Relaxed structures from a DFT study of HI adsorbed on Al/Ir-terminated IrAl(110)

They can include metastable forms and reference structures, such as a clean host or a free molecule. Learned potentials proposed many of the starting structures, and made any amorphous part.

A slab (Al32HIIr32), relaxed in rev-vdW-DF2 with the first 32 atoms held:
66
Lattice="10.4141 0 0 -3.4714 9.8185 0 0 0 22.5" pbc="T T F"
Ir 0.868 1.227 6
Al 3.471 1.227 6
Ir 6.075 1.227 6
Al 8.678 1.227 6
Al 0 3.682 6
Ir 2.603 3.682 6
Al 5.207 3.682 6
Ir 7.81 3.682 6
Ir -0.868 6.136 6
Al 1.736 6.136 6
Ir 4.339 6.136 6
Al 6.943 6.136 6
Al -1.736 8.591 6
Ir 0.868 8.591 6
Al 3.471 8.591 6
Ir 6.075 8.591 6
Al 0 0 8.126
Ir 2.603 0 8.126
Al 5.207 0 8.126
Ir 7.81 0 8.126
Ir -0.868 2.455 8.126
Al 1.736 2.455 8.126
Ir 4.339 2.455 8.126
Al 6.943 2.455 8.126
Al -1.736 4.909 8.126
Ir 0.868 4.909 8.126
Al 3.471 4.909 8.126
Ir 6.075 4.909 8.126
Ir -2.603 7.364 8.126
Al 0 7.364 8.126
Ir 2.603 7.364 8.126
Al 5.207 7.364 8.126
Ir 0.868 1.23 10.196
Ir 6.106 1.205 10.219
Ir 2.607 3.68 10.196
Ir 7.813 3.684 10.196
Ir -0.871 6.139 10.196
Ir 4.336 6.135 10.196
Ir 0.867 8.588 10.196
Ir 6.044 8.613 10.218
Al 3.474 1.229 10.275
Al 8.687 1.24 10.295
Al 0.008 3.693 10.269
Al 5.207 3.678 10.273
Al 1.73 6.129 10.271
Al 6.943 6.14 10.274
Al -1.74 8.59 10.273
Al 3.462 8.579 10.299
Ir 2.598 -0.001 12.279
Ir -0.84 2.495 12.281
Ir 4.346 2.453 12.275
Ir 0.869 4.911 12.287
Ir 6.075 4.906 12.279
Ir 2.578 7.33 12.29
Ir 7.804 7.372 12.274
Ir 7.811 0.006 12.388
Al 0.03 0.018 12.46
Al 1.756 2.466 12.538
Al 6.948 2.493 12.462
Al -1.732 4.934 12.537
Al 3.467 4.89 12.544
Al 5.206 7.321 12.45
Al -0.02 7.354 12.544
Al 1.691 9.804 12.451
I 4.209 9.637 15.097
H 8.568 1.122 15.607

A slab (Al32HIIr32), relaxed in rev-vdW-DF2 with the first 32 atoms held:
66
Lattice="10.4141 0 0 -3.4714 9.8185 0 0 0 22.5" pbc="T T F"
Ir 0.868 1.227 6
Al 3.471 1.227 6
Ir 6.075 1.227 6
Al 8.678 1.227 6
Al 0 3.682 6
Ir 2.603 3.682 6
Al 5.207 3.682 6
Ir 7.81 3.682 6
Ir -0.868 6.136 6
Al 1.736 6.136 6
Ir 4.339 6.136 6
Al 6.943 6.136 6
Al -1.736 8.591 6
Ir 0.868 8.591 6
Al 3.471 8.591 6
Ir 6.075 8.591 6
Al 0 0 8.126
Ir 2.603 0 8.126
Al 5.207 0 8.126
Ir 7.81 0 8.126
Ir -0.868 2.455 8.126
Al 1.736 2.455 8.126
Ir 4.339 2.455 8.126
Al 6.943 2.455 8.126
Al -1.736 4.909 8.126
Ir 0.868 4.909 8.126
Al 3.471 4.909 8.126
Ir 6.075 4.909 8.126
Ir -2.603 7.364 8.126
Al 0 7.364 8.126
Ir 2.603 7.364 8.126
Al 5.207 7.364 8.126
Ir 0.865 1.229 10.196
Ir 6.072 1.226 10.196
Ir 2.603 3.679 10.196
Ir 7.78 3.704 10.218
Ir -0.867 6.14 10.196
Ir 4.37 6.115 10.218
Ir 0.871 8.589 10.195
Ir 6.077 8.593 10.196
Al 3.464 1.217 10.27
Al 8.678 1.231 10.274
Al -0.003 3.681 10.274
Al 5.198 3.669 10.295
Al 1.739 6.137 10.274
Al 6.951 6.148 10.3
Al -1.73 8.599 10.272
Al 3.471 8.588 10.274
Ir 7.81 0.003 12.28
Ir 4.311 2.416 12.281
Ir 9.538 2.459 12.275
Ir 0.871 4.91 12.28
Ir -2.579 7.399 12.29
Ir 2.61 7.358 12.275
Ir -0.87 9.816 12.287
Ir 6.071 4.905 12.388
Al 0.003 0.021 12.544
Al 1.714 2.443 12.538
Al 6.938 2.418 12.46
Al -1.695 4.925 12.451
Al 3.438 4.892 12.46
Al 0.019 7.374 12.544
Al 5.208 7.408 12.451
Al 1.731 9.794 12.538
I 6.188 5.07 15.099
H 5.275 3.777 15.591

A slab (Al32HIIr32), relaxed in rev-vdW-DF2 with the first 32 atoms held:
66
Lattice="10.4141 0 0 -3.4714 9.8185 0 0 0 22.5" pbc="T T F"
Ir 0.868 1.227 6
Al 3.471 1.227 6
Ir 6.075 1.227 6
Al 8.678 1.227 6
Al 0 3.682 6
Ir 2.603 3.682 6
Al 5.207 3.682 6
Ir 7.81 3.682 6
Ir -0.868 6.136 6
Al 1.736 6.136 6
Ir 4.339 6.136 6
Al 6.943 6.136 6
Al -1.736 8.591 6
Ir 0.868 8.591 6
Al 3.471 8.591 6
Ir 6.075 8.591 6
Al 0 0 8.126
Ir 2.603 0 8.126
Al 5.207 0 8.126
Ir 7.81 0 8.126
Ir -0.868 2.455 8.126
Al 1.736 2.455 8.126
Ir 4.339 2.455 8.126
Al 6.943 2.455 8.126
Al -1.736 4.909 8.126
Ir 0.868 4.909 8.126
Al 3.471 4.909 8.126
Ir 6.075 4.909 8.126
Ir -2.603 7.364 8.126
Al 0 7.364 8.126
Ir 2.603 7.364 8.126
Al 5.207 7.364 8.126
Ir 0.868 1.231 10.195
Ir 6.108 1.204 10.221
Ir 2.607 3.68 10.194
Ir 7.811 3.684 10.197
Ir -0.875 6.141 10.196
Ir 4.335 6.135 10.195
Ir 0.865 8.59 10.197
Ir 6.043 8.614 10.217
Al 3.475 1.229 10.276
Al 8.686 1.24 10.297
Al 0.007 3.695 10.266
Al 5.207 3.678 10.276
Al 1.725 6.125 10.266
Al 6.942 6.141 10.277
Al -1.74 8.59 10.277
Al 3.462 8.58 10.297
Ir 2.6 0.003 12.282
Ir -0.837 2.504 12.275
Ir 4.34 2.454 12.278
Ir 0.863 4.913 12.287
Ir 6.071 4.911 12.282
Ir 2.566 7.318 12.275
Ir 7.794 7.376 12.281
Al 0.028 0.02 12.439
Ir 7.793 0.013 12.386
Al 5.198 7.33 12.439
Al 1.756 2.473 12.542
Al 6.942 2.497 12.458
Al -1.735 4.942 12.544
Al 3.461 4.884 12.542
Al -0.031 7.352 12.544
Al 1.695 9.805 12.458
I 4.38 9.786 15.091
H 5.703 8.843 15.439
